Relaxed surfaces of TaCoTe2 (Pmna)

Miller indices refer to the conventional cell with roughly a = 7.8 Å, b = 7.2 Å, c = 6.3 Å. A slab's termination, or an adsorbate's site, needn't be the most stable one. Unless it was free, the lattice is the bulk crystal's, which may come from another functional.

A (010) slab (8 Co, 8 Ta and 16 Te atoms), relaxed in r2SCAN+rVV10:
32
Lattice="6.2589 0 0 0 7.8035 0 0 0 26.9793" pbc="T T F"
Te 4.694 1.951 7.454
Te 4.694 5.853 7.454
Te 1.553 0 8.121
Te 1.577 3.902 8.121
Co 5.333 0 8.979
Co 4.056 3.902 8.979
Ta 3.13 1.609 9.789
Ta 6.258 2.293 9.789
Ta 6.258 5.51 9.789
Ta 3.13 6.195 9.789
Co 0.942 0 10.615
Co 2.188 3.902 10.615
Te 4.713 0 11.442
Te 4.676 3.902 11.442
Te 1.565 1.951 12.134
Te 1.565 5.853 12.134
Te 4.694 1.951 14.845
Te 4.694 5.853 14.845
Te 1.546 0 15.537
Te 1.583 3.902 15.537
Co 5.317 0 16.364
Co 4.071 3.902 16.364
Ta 3.129 1.609 17.19
Ta 0.001 2.293 17.19
Ta 0.001 5.51 17.19
Ta 3.129 6.195 17.19
Co 0.926 0 18
Co 2.203 3.902 18
Te 4.706 0 18.858
Te 4.682 3.902 18.858
Te 1.565 1.951 19.525
Te 1.565 5.853 19.525
